Relaxed structures: Fm-3m KCl(100) on Fddd Sc2S3(001)

6 cells of KCl(100) on 3 of Sc2S3(001), with [001] along [110]; the film is strained by +2.1% and −3.6% in the plane and +0.5% along its normal. The learned potential PET-MAD placed the film on the substrate, for up to three pairs of terminations. DFT then relaxed up to 6 Å on each side of the interface, with the rest of the substrate held and the rest of the film rigid, and the same atoms of each slab alone.

The interface (36 Cl, 36 K, 72 S and 48 Sc atoms), relaxed in r2SCAN+rVV10:
192
Lattice="6.3706 0 0 -0.1016 18.0543 0 0 0 51.84" pbc="T T F"
S 2.259 1.589 6.663
S 6.2 4.431 6.659
S 4.348 7.607 6.663
S 1.919 10.449 6.659
S 0.067 13.625 6.663
S 4.008 16.467 6.659
Sc 4.229 3.014 6.923
Sc 6.319 9.032 6.923
Sc 2.038 15.05 6.923
Sc 3.185 0.003 8.435
Sc 1.042 3.011 8.399
Sc 5.274 6.021 8.435
Sc 3.132 9.029 8.399
Sc 0.994 12.039 8.435
Sc 5.221 15.047 8.399
S 5.282 1.504 8.528
S 3.172 4.516 8.528
S 1.001 7.522 8.528
S 5.262 10.534 8.528
S 3.091 13.54 8.528
S 0.981 16.552 8.528
S 2.132 1.573 10.263
S 6.33 4.447 10.264
S 4.221 7.591 10.263
S 2.049 10.466 10.264
S -0.06 13.609 10.263
S 4.138 16.484 10.264
Sc 4.229 3.01 10.379
Sc 6.319 9.028 10.379
Sc 2.038 15.046 10.379
Sc 1.045 3.009 12.14
Sc 3.135 9.027 12.14
Sc 5.224 15.045 12.14
S 5.3 1.571 12.199
S 3.16 4.447 12.199
S 1.019 7.589 12.199
S 5.25 10.465 12.199
S 3.109 13.607 12.199
S 0.969 16.483 12.199
Sc 0 0 13.933
Sc 2.09 6.018 13.933
Sc 4.179 12.036 13.933
S 2.082 1.552 13.986
Sc 4.23 3.009 14.039
S 0.008 4.466 13.986
S 4.171 7.57 13.986
Sc -0.051 9.027 14.039
S 2.098 10.485 13.986
S 6.261 13.588 13.986
Sc 2.039 15.045 14.039
S 4.187 16.503 13.986
S 5.363 1.483 15.772
Sc 1.045 3.009 15.831
S 3.097 4.535 15.772
S 1.082 7.501 15.772
Sc 3.135 9.027 15.831
S 5.187 10.554 15.772
S 3.172 13.519 15.772
Sc 5.224 15.045 15.831
S 0.906 16.572 15.772
Sc 0 0 17.654
S 2.052 1.526 17.712
S 0.037 4.492 17.712
Sc 2.09 6.018 17.654
S 4.142 7.545 17.712
S 2.127 10.51 17.712
Sc 4.179 12.036 17.654
S 6.232 13.563 17.712
S 4.217 16.528 17.712
Sc 3.185 0 19.446
Sc 5.275 6.018 19.446
Sc 0.994 12.036 19.446
S 5.334 1.457 19.499
S 3.126 4.561 19.499
S 1.053 7.476 19.499
S 5.216 10.579 19.499
S 3.143 13.494 19.499
S 0.935 16.597 19.499
Sc 1.045 3.009 19.552
Sc 3.135 9.027 19.552
Sc 5.224 15.045 19.552
Sc 0 0 21.344
S 2.115 1.438 21.285
S -0.025 4.58 21.285
Sc 2.09 6.018 21.344
S 4.205 7.456 21.285
S 2.064 10.598 21.285
Sc 4.179 12.036 21.344
S -0.076 13.474 21.285
S 4.154 16.616 21.285
Sc 3.159 0.002 23.137
Sc 5.302 6.014 23.139
Sc 0.995 12.035 23.112
S 5.247 1.452 23.234
S 3.214 4.566 23.237
S 1.03 7.45 23.179
S 5.265 10.597 23.181
S 3.096 13.475 23.179
S 0.961 16.62 23.18
Sc 2.169 6.059 25.041
S 4.307 7.501 25.006
Sc -0.026 9.052 24.957
S 2.045 10.568 24.983
Sc 4.179 12.037 25.034
S -0.058 13.503 24.98
Sc 2.014 15.022 24.957
S 4.047 16.571 25.009
Sc 6.184 18.013 25.038
S 2.087 1.488 25.07
Sc 4.229 3.011 25.088
S -0.003 4.531 25.077
Sc 5.424 6.076 26.736
S 1.053 7.586 26.67
S 5.349 10.571 26.743
Sc 0.993 12.037 26.674
S 3.011 13.5 26.741
S 0.933 16.485 26.672
Sc 2.927 18.003 26.733
S 5.125 1.361 26.822
S 3.331 4.654 26.831
K 1.01 3.008 28.604
Cl 2.241 0.203 29.19
Cl 6.226 5.83 29.189
Cl 0.997 12.04 29.264
K 0.485 8.956 29.408
K 4.182 12.03 29.383
K 1.516 15.121 29.405
Cl 3.682 8.881 29.644
Cl 4.677 15.166 29.652
K 5.261 0.124 29.773
Cl 4.289 2.996 29.846
K 3.219 5.854 29.781
Cl 1.075 3.021 32.598
Cl 0.8 9.007 32.584
K 1.002 12.045 32.617
Cl 4.183 12.037 32.576
Cl 1.198 15.08 32.586
K 1.416 0.054 32.702
K 4.268 3.014 32.747
K 0.695 5.984 32.703
Cl 3.91 6.032 32.747
K 4.003 9.029 32.656
K 4.372 15.047 32.666
Cl 4.469 18.046 32.749
K 1.051 3.007 35.783
Cl 4.236 3.007 35.783
Cl 1.034 6.016 35.783
K 4.219 6.016 35.783
K 1.017 9.025 35.783
Cl 4.202 9.025 35.783
Cl 1 12.034 35.783
K 4.185 12.034 35.783
K 0.983 15.043 35.783
Cl 4.168 15.043 35.783
Cl 0.966 18.052 35.783
K 4.152 18.052 35.783
Cl 1.051 3.007 38.918
K 4.236 3.007 38.918
K 1.034 6.016 38.918
Cl 4.219 6.016 38.918
Cl 1.017 9.025 38.918
K 4.202 9.025 38.918
K 1 12.034 38.918
Cl 4.185 12.034 38.918
Cl 0.983 15.043 38.918
K 4.168 15.043 38.918
K 0.966 18.052 38.918
Cl 4.152 18.052 38.918
Cl 1.063 -0.001 42.052
K 4.266 0.006 42.053
K 1.064 3.015 42.053
Cl 4.231 3.008 42.052
Cl 1.029 6.017 42.052
K 4.232 6.024 42.053
K 1.03 9.033 42.053
Cl 4.197 9.026 42.052
Cl 0.995 12.035 42.052
K 4.198 12.042 42.053
Cl 4.163 15.044 42.052
K 0.996 15.051 42.053
K 1.07 -0.002 45.165
Cl 1.053 3.006 45.181
K 4.239 3.007 45.165
K 1.037 6.016 45.165
Cl 4.221 6.015 45.181
Cl 1.019 9.024 45.181
K 4.205 9.025 45.165
K 1.003 12.034 45.165
Cl 4.187 12.033 45.181
Cl 0.985 15.042 45.181
K 4.171 15.043 45.165
Cl 4.153 18.051 45.181

The strained slab of Fm-3m KCl(100) alone (36 Cl and 36 K atoms), relaxed in r2SCAN+rVV10:
72
Lattice="6.3706 0 0 -0.1016 18.0543 0 0 0 28.8" pbc="T T F"
Cl 1.071 0.004 6.574
K 4.258 0.003 6.602
K 1.056 3.012 6.602
Cl 4.24 3.013 6.574
Cl 1.038 6.022 6.574
K 4.224 6.021 6.602
K 1.022 9.03 6.602
Cl 4.206 9.031 6.574
Cl 1.004 12.04 6.574
K 4.191 12.04 6.602
K 0.988 15.049 6.602
Cl 4.172 15.049 6.574
K 1.072 0 9.7
Cl 4.255 0 9.699
Cl 1.052 3.009 9.699
K 4.24 3.009 9.7
K 1.038 6.018 9.7
Cl 4.221 6.019 9.699
Cl 1.019 9.028 9.699
K 4.206 9.027 9.7
K 1.004 12.036 9.7
Cl 4.187 12.037 9.699
Cl 0.985 15.046 9.699
K 4.172 15.045 9.7
K 1.051 3.007 12.828
Cl 4.236 3.007 12.828
Cl 1.034 6.016 12.828
K 4.219 6.016 12.828
K 1.017 9.025 12.828
Cl 4.202 9.025 12.828
Cl 1 12.034 12.828
K 4.185 12.034 12.828
K 0.983 15.043 12.828
Cl 4.168 15.043 12.828
Cl 0.966 18.052 12.828
K 4.152 18.052 12.828
Cl 1.051 3.007 15.962
K 4.236 3.007 15.962
K 1.034 6.016 15.962
Cl 4.219 6.016 15.962
Cl 1.017 9.025 15.962
K 4.202 9.025 15.962
K 1 12.034 15.962
Cl 4.185 12.034 15.962
Cl 0.983 15.043 15.962
K 4.168 15.043 15.962
K 0.966 18.052 15.962
Cl 4.152 18.052 15.962
Cl 1.063 -0.001 19.097
K 4.266 0.006 19.098
K 1.064 3.015 19.098
Cl 4.231 3.008 19.097
Cl 1.029 6.017 19.097
K 4.232 6.024 19.098
K 1.03 9.033 19.098
Cl 4.197 9.026 19.097
Cl 0.995 12.035 19.097
K 4.198 12.042 19.098
Cl 4.163 15.044 19.097
K 0.996 15.051 19.098
K 1.07 -0.002 22.21
Cl 1.053 3.006 22.226
K 4.239 3.007 22.21
K 1.037 6.016 22.21
Cl 4.221 6.015 22.226
Cl 1.019 9.024 22.226
K 4.205 9.025 22.21
K 1.003 12.034 22.21
Cl 4.187 12.033 22.226
Cl 0.985 15.042 22.226
K 4.171 15.043 22.21
Cl 4.153 18.051 22.226
